Relaxed structures: P63/mmc C(0001) on Pm-3m HfIr3(111)

16 cells of C(0001) on 3 of HfIr3(111), with [2-1-10] along [1-21]; the film is strained by −2.1% and −2.1% in the plane and +0.0% along its normal. The learned potential PET-MAD placed the film on the substrate, for up to three pairs of terminations. DFT then relaxed up to 6 Å on each side of the interface, with the rest of the substrate held and the rest of the film rigid, and the same atoms of each slab alone.

The interface (C128Hf18Ir54), relaxed in r2SCAN+rVV10:
200
Lattice="0 9.6167 0 -8.3283 -4.8083 0 0 0 38.4" pbc="T T F"
Ir -8.327 -3.205 6.974
Ir -6.945 -0.809 6.974
Ir -4.165 -0.805 6.974
Hf -8.326 1.599 7
Ir -5.551 1.603 6.974
Hf -2.774 1.599 7
Ir -6.941 4.003 6.974
Ir -4.169 3.999 6.974
Ir -1.388 4.003 6.974
Hf -5.55 6.407 7
Ir -2.775 6.412 6.974
Ir -1.393 8.808 6.974
Ir -6.938 -4.003 9.191
Ir -5.554 -1.608 9.19
Hf -2.782 -1.6 9.177
Ir -6.942 0.802 9.19
Ir -4.161 0.806 9.191
Ir -1.39 0.802 9.19
Hf -5.558 3.208 9.177
Ir -2.778 3.201 9.19
Hf -0.006 3.208 9.177
Ir -4.166 5.61 9.19
Ir -1.385 5.614 9.191
Ir -0.002 8.009 9.19
Ir -6.94 -2.404 11.461
Ir -4.164 -2.404 11.461
Hf -5.552 0 11.461
Ir -2.776 0 11.461
Hf 0 0 11.461
Ir -6.94 2.404 11.461
Ir -4.164 2.404 11.461
Ir -1.388 2.404 11.461
Ir -5.552 4.808 11.461
Hf -2.776 4.808 11.461
Ir 0 4.808 11.461
Ir -1.388 7.213 11.461
Ir -8.323 -3.208 13.746
Ir -6.936 -0.806 13.746
Ir -4.166 -0.803 13.727
Hf -8.323 1.598 13.72
Ir -5.552 1.596 13.729
Hf -2.77 1.599 13.72
Ir -6.94 4.008 13.727
Ir -4.152 4.001 13.729
Ir -1.383 4.004 13.742
Hf -5.549 6.408 13.715
Ir -2.765 6.402 13.729
Ir -1.382 8.817 13.729
Ir -6.949 -4.009 16.02
Hf -8.317 -1.61 16.03
Ir -5.556 -1.597 16.02
Ir -6.926 0.779 16.023
Ir -4.174 0.784 16.007
Ir -1.362 0.799 16.024
Ir -8.319 3.221 16.008
Hf -5.544 3.199 15.968
Ir -2.752 3.216 16.022
Ir -4.141 5.595 16.001
Ir -1.385 5.582 16.023
Hf -2.767 8.009 15.969
Hf -5.535 -0.001 18.243
Ir -2.781 -0.022 18.174
Ir -6.925 2.418 18.174
Ir -4.187 2.383 18.169
Hf -8.32 4.792 18.245
Ir -5.52 4.795 18.173
Hf -2.772 4.805 18.231
Ir -4.138 7.189 18.173
Ir -1.382 7.24 18.169
Ir -6.888 -2.436 18.297
Ir -8.325 0.034 18.295
Ir -1.418 2.382 18.293
C -7.555 -2.885 20.386
C -6.84 -1.642 20.386
C -7.567 -0.384 20.41
C -0.68 1.926 20.405
C -1.396 3.163 20.417
C -0.667 4.421 20.419
C -5.49 -1.642 20.864
C -6.888 0.774 20.896
C -1.345 0.757 20.889
C -2.74 3.163 20.9
C -6.883 5.56 20.863
C -1.339 5.583 20.906
C -4.811 -0.444 21.086
C -5.509 0.764 21.098
C -2.726 0.76 21.082
C -7.58 1.967 21.092
C -3.424 1.966 21.094
C -7.582 4.376 21.088
C -3.417 4.366 21.097
C -5.503 5.567 21.055
C -2.72 5.574 21.098
C -4.806 6.776 21.054
C -0.645 6.776 21.1
C -0.648 9.186 21.097
C -3.42 -0.44 21.232
C -4.811 1.965 21.247
C -6.89 3.17 21.239
C -4.808 4.369 21.232
C -3.422 6.775 21.232
C -1.338 7.979 21.247
C -5.503 3.168 21.286
C -2.726 7.976 21.284
C -8.188 -1.68 24.283
C -6.798 -1.677 24.314
C -8.192 0.726 24.349
C -0.555 1.93 24.313
C -1.946 4.334 24.349
C -0.555 4.333 24.31
C -8.191 -4.082 24.358
C -6.109 -2.884 24.356
C -4.027 -1.68 24.426
C -6.106 -0.476 24.352
C -4.717 -0.475 24.403
C -1.943 -0.478 24.426
C -6.803 0.726 24.364
C -4.029 0.728 24.42
C -2.639 0.726 24.404
C -6.112 1.926 24.421
C -4.722 1.932 24.424
C -1.945 1.925 24.351
C -8.191 3.128 24.425
C -6.801 3.132 24.43
C -4.023 3.129 24.419
C -2.635 3.132 24.363
C -6.109 4.332 24.427
C -4.719 4.331 24.427
C -6.803 5.534 24.375
C -4.028 5.532 24.424
C -2.639 5.537 24.404
C -4.72 6.737 24.411
C -1.943 6.735 24.423
C -0.554 6.737 24.404
C -2.638 7.939 24.445
C -0.553 9.143 24.412
C -7.467 -2.877 27.728
C -6.773 -1.675 27.728
C -5.385 -1.675 27.728
C -7.467 -0.473 27.728
C -4.691 -0.473 27.728
C -3.303 -0.473 27.728
C -6.773 0.729 27.728
C -5.385 0.729 27.728
C -2.608 0.729 27.728
C -1.22 0.729 27.728
C -7.467 1.931 27.728
C -4.691 1.931 27.728
C -3.303 1.931 27.728
C -0.526 1.932 27.728
C -6.773 3.134 27.728
C -5.385 3.133 27.728
C -2.608 3.134 27.728
C -1.22 3.133 27.728
C -7.467 4.335 27.728
C -4.691 4.336 27.728
C -3.303 4.335 27.728
C -0.526 4.336 27.728
C -6.773 5.538 27.728
C -5.385 5.537 27.728
C -2.608 5.538 27.728
C -1.22 5.538 27.728
C -4.691 6.74 27.728
C -3.303 6.74 27.728
C -0.526 6.74 27.728
C -2.608 7.942 27.728
C -1.22 7.942 27.728
C -0.526 9.144 27.728
C -8.174 -4.096 31.255
C -6.092 -2.894 31.255
C -8.174 -1.692 31.255
C -6.786 -1.693 31.256
C -4.01 -1.692 31.255
C -6.092 -0.49 31.255
C -4.704 -0.491 31.256
C -1.928 -0.49 31.255
C -8.174 0.712 31.255
C -6.786 0.712 31.256
C -4.01 0.712 31.255
C -2.622 0.712 31.256
C -6.092 1.914 31.255
C -4.704 1.913 31.256
C -1.928 1.914 31.255
C -0.54 1.913 31.256
C -8.174 3.116 31.255
C -6.786 3.116 31.256
C -4.01 3.116 31.255
C -2.622 3.116 31.256
C -6.092 4.318 31.255
C -4.704 4.318 31.256
C -1.928 4.318 31.255
C -0.54 4.318 31.256
C -6.786 5.52 31.256
C -4.01 5.52 31.255
C -2.622 5.52 31.256
C -4.704 6.722 31.256
C -1.928 6.722 31.255
C -0.54 6.722 31.256
C -2.622 7.924 31.256
C -0.54 9.126 31.256

The strained slab of P63/mmc C(0001) alone (C128), relaxed in r2SCAN+rVV10:
128
Lattice="0 9.6167 0 -8.3283 -4.8083 0 0 0 24" pbc="T T F"
C -7.417 -2.934 7.038
C -6.723 -1.734 7.038
C -5.334 -1.73 7.038
C -7.416 -0.53 7.037
C -4.644 -0.529 7.038
C -3.255 -0.528 7.038
C -6.726 0.671 7.037
C -5.337 0.676 7.038
C -2.56 0.67 7.038
C -1.17 0.678 7.038
C -7.416 1.878 7.038
C -4.643 1.875 7.038
C -3.253 1.874 7.038
C -0.478 1.878 7.038
C -6.726 3.079 7.038
C -5.338 3.078 7.038
C -2.564 3.076 7.038
C -1.174 3.081 7.037
C -7.419 4.284 7.038
C -4.642 4.275 7.038
C -3.252 4.283 7.038
C -0.477 4.278 7.037
C -6.722 5.48 7.038
C -5.333 5.481 7.038
C -2.56 5.483 7.037
C -1.171 5.483 7.038
C -4.643 6.682 7.038
C -3.253 6.688 7.038
C -0.477 6.682 7.037
C -2.558 7.887 7.038
C -1.169 7.886 7.038
C -0.48 9.088 7.038
C -8.129 -4.175 10.394
C -6.048 -2.973 10.394
C -8.131 -1.772 10.394
C -6.741 -1.769 10.394
C -3.966 -1.77 10.394
C -6.048 -0.57 10.394
C -4.659 -0.565 10.394
C -1.884 -0.569 10.394
C -8.13 0.633 10.394
C -6.741 0.635 10.394
C -3.966 0.634 10.394
C -2.576 0.636 10.394
C -6.048 1.835 10.394
C -4.659 1.838 10.394
C -1.884 1.836 10.394
C -0.495 1.837 10.394
C -8.13 3.039 10.394
C -6.741 3.04 10.394
C -3.966 3.037 10.394
C -2.577 3.039 10.394
C -6.048 4.239 10.394
C -4.659 4.241 10.394
C -1.884 4.238 10.394
C -0.494 4.242 10.394
C -6.74 5.444 10.394
C -3.967 5.441 10.394
C -2.577 5.443 10.394
C -4.658 6.646 10.394
C -1.885 6.643 10.394
C -0.495 6.647 10.394
C -2.577 7.848 10.394
C -0.495 9.051 10.394
C -7.402 -2.931 13.742
C -6.708 -1.729 13.742
C -5.32 -1.729 13.742
C -7.402 -0.527 13.742
C -4.626 -0.527 13.742
C -3.238 -0.527 13.742
C -6.708 0.676 13.742
C -5.32 0.675 13.742
C -2.544 0.676 13.742
C -1.156 0.675 13.742
C -7.402 1.877 13.742
C -4.626 1.878 13.742
C -3.238 1.877 13.742
C -0.462 1.878 13.742
C -6.708 3.08 13.742
C -5.32 3.079 13.742
C -2.544 3.08 13.742
C -1.156 3.08 13.742
C -7.402 4.282 13.742
C -4.626 4.282 13.742
C -3.238 4.282 13.742
C -0.462 4.282 13.742
C -6.708 5.484 13.742
C -5.32 5.484 13.742
C -2.544 5.484 13.742
C -1.156 5.484 13.742
C -4.626 6.686 13.742
C -3.238 6.686 13.742
C -0.462 6.686 13.742
C -2.544 7.888 13.742
C -1.156 7.888 13.742
C -0.462 9.09 13.742
C -8.109 -4.15 17.269
C -6.027 -2.948 17.269
C -8.109 -1.746 17.269
C -6.721 -1.747 17.27
C -3.945 -1.746 17.269
C -6.027 -0.544 17.269
C -4.639 -0.544 17.27
C -1.863 -0.544 17.269
C -8.109 0.658 17.269
C -6.721 0.658 17.27
C -3.945 0.658 17.269
C -2.557 0.658 17.27
C -6.027 1.86 17.269
C -4.639 1.86 17.27
C -1.863 1.86 17.269
C -0.475 1.86 17.27
C -8.109 3.062 17.269
C -6.721 3.062 17.27
C -3.945 3.062 17.269
C -2.557 3.062 17.27
C -6.027 4.264 17.269
C -4.639 4.264 17.27
C -1.863 4.264 17.269
C -0.475 4.264 17.27
C -6.721 5.466 17.27
C -3.945 5.466 17.269
C -2.557 5.466 17.27
C -4.639 6.668 17.27
C -1.863 6.668 17.269
C -0.475 6.668 17.27
C -2.557 7.87 17.27
C -0.475 9.072 17.27
